Relaxed crystal structures

BaCu (P63/mmc), relaxed in optB86b-vdW:
{"group": "P6_3/mmc", "cell": {"a": 4.427, "c": 16.12}, "sites": [["Ba", "4f", "1/3", "2/3", 0.6225], ["Cu", "2b", 0, 0, 0.25], ["Cu", "2c", "1/3", "2/3", 0.25]]}

Rb3As (P63/mmc), relaxed in optB86b-vdW:
{"group": "P6_3/mmc", "cell": {"a": 6.03, "c": 10.641}, "sites": [["Rb", "2b", 0, 0, 0.25], ["Rb", "4f", "1/3", "2/3", 0.5803], ["As", "2c", "1/3", "2/3", 0.25]]}

Li2CuAs (P63/mmc), relaxed in optB86b-vdW:
{"group": "P6_3/mmc", "cell": {"a": 4.167, "c": 7.884}, "sites": [["Li", "4f", "1/3", "2/3", 0.5849], ["Cu", "2b", 0, 0, 0.25], ["As", "2c", "1/3", "2/3", 0.25]]}

NaTl (P63/mmc), relaxed in optB86b-vdW:
{"group": "P6_3/mmc", "cell": {"a": 5.235, "c": 10.157}, "sites": [["Na", "4f", "1/3", "2/3", 0.5777], ["Tl", "2b", 0, 0, 0.25], ["Tl", "2c", "1/3", "2/3", 0.25]]}

SrCu (P63/mmc), relaxed in optB86b-vdW:
{"group": "P6_3/mmc", "cell": {"a": 4.292, "c": 15.205}, "sites": [["Sr", "4f", "1/3", "2/3", 0.6199], ["Cu", "2b", 0, 0, 0.25], ["Cu", "2c", "1/3", "2/3", 0.25]]}

Na2MgPb (P63/mmc), relaxed in optB86b-vdW:
{"group": "P6_3/mmc", "cell": {"a": 5.112, "c": 10.08}, "sites": [["Na", "4f", "1/3", "2/3", 0.5787], ["Mg", "2b", 0, 0, 0.25], ["Pb", "2c", "1/3", "2/3", 0.25]]}

Li2CuP (P63/mmc), relaxed in optB86b-vdW:
{"group": "P6_3/mmc", "cell": {"a": 4.015, "c": 7.678}, "sites": [["Li", "4f", "1/3", "2/3", 0.5837], ["Cu", "2b", 0, 0, 0.25], ["P", "2c", "1/3", "2/3", 0.25]]}

Rb3Bi (P63/mmc), relaxed in optB86b-vdW:
{"group": "P6_3/mmc", "cell": {"a": 6.398, "c": 11.307}, "sites": [["Rb", "2b", 0, 0, 0.25], ["Rb", "4f", "1/3", "2/3", 0.5821], ["Bi", "2c", "1/3", "2/3", 0.25]]}

Na2CdSn (P63/mmc), relaxed in optB86b-vdW:
{"group": "P6_3/mmc", "cell": {"a": 5.023, "c": 9.982}, "sites": [["Na", "4f", "1/3", "2/3", 0.5812], ["Cd", "2b", 0, 0, 0.25], ["Sn", "2c", "1/3", "2/3", 0.25]]}

KTl (P63/mmc), relaxed in optB86b-vdW:
{"group": "P6_3/mmc", "cell": {"a": 5.41, "c": 11.982}, "sites": [["K", "4f", "1/3", "2/3", 0.5866], ["Tl", "2b", 0, 0, 0.25], ["Tl", "2c", "1/3", "2/3", 0.25]]}

K3Bi (P63/mmc), relaxed in optB86b-vdW:
{"group": "P6_3/mmc", "cell": {"a": 6.121, "c": 10.855}, "sites": [["K", "2b", 0, 0, 0.25], ["K", "4f", "1/3", "2/3", 0.5819], ["Bi", "2c", "1/3", "2/3", 0.25]]}
